NaHI2 (I4/mcm)

This crystal was modelled from KHI2 (I4/mcm; itself a constructed crystal) by replacing K by Na.

The geometry is from r2SCAN (our DFT code, 500 eV cutoff) under symmetry constraints. Values from PBEsol (our DFT code) and the machine-learned potential SevenNet-0 follow a separate relaxation.

Computing times, on virtual CPUs of a shared Intel Xeon server
Method | k-points | One run
r2SCAN (our DFT code) | 5×5×5 | 88 s on 1 CPU
PBEsol (our DFT code) | 5×5×5 | 71 s on 1 CPU
DD-r2SCANH (our DFT code) | 3×3×3 | 3.8 min on 1 CPU
HSE06 (VASP) | 3×3×3 | not given
HSE06+BSE (VASP) | 4×4×4 | not given
SevenNet-0 | n/a | under 1 s on 1 CPU
One run is the wall time to compute the 8-atom cell from scratch, at fixed geometry with those k-points, plus any analysis of its bands, orbitals and charges, which differs between methods. One run of DD-r2SCANH (our DFT code) leaves out the run for its permittivity. The time of a method with +BSE in its name includes its semilocal bands and screening, but not the run whose gap it borrows.

A machine-learned potential finds that this structure, once disturbed, distorts and gains at least 29 meV per atom. Spin-orbit coupling is left out of the properties listed below, though the crystal holds I. The formation energy's elemental references include the I2 molecule.

The crystal is tetragonal (I4/mcm). Its primitive cell in POSCAR format:
NaHI2
1.0
3.8806 -3.8806 3.9665
-3.8806 3.8806 3.9665
-3.8806 -3.8806 -3.9665
H Na I
2 2 4
Direct
0 0.5 0.5
0.5 0 0.5
0.75 0.75 0
0.25 0.25 0
0.1738 0.6738 0.8475
0.8262 0.3262 0.1525
0.6738 0.8262 0.5
0.3262 0.1738 0.5

At 0 K, r2SCAN finds no imaginary vibration at the zone centre, though PBEsol finds it unstable against strain.

Property | Method and value
Band gap (eV) | r2SCAN gives 3.84, PBEsol gives 3.08
Formation energy (eV/atom) | r2SCAN gives −0.799, PBEsol gives −0.762, SevenNet-0 gives −0.639
Volume per atom (Å³) | r2SCAN gives 29.87, PBEsol gives 28.59, SevenNet-0 gives 31.17
Mean static permittivity | r2SCAN gives 26.7, PBEsol gives 17.3
Harmonic-mean electron mass (m_e) | r2SCAN gives 0.289
Harmonic-mean hole mass (m_e) | r2SCAN gives 0.65

In r2SCAN the gap is indirect; the valence edge is mainly I p; the conduction edge is mainly Na s and I s. The hybrid DD-r2SCANH in our DFT code disagrees on the band gap, giving 5.22 eV. Excitons were added by the Bethe-Salpeter equation (HSE06+BSE, in VASP), on PBEsol bands moved rigidly to the gap of HSE06. The equation's k-mesh and limited bands can put its refractive index 5% off, or 10% near the absorption edge. HSE06's gap is often 1 to 3 eV too narrow in a wide-gap crystal, and about 1 eV in a thin film, which puts the excitons too low by as much, and an index up to 15% too high. In HSE06+BSE, the mean refractive index at 589 nm is 2.34.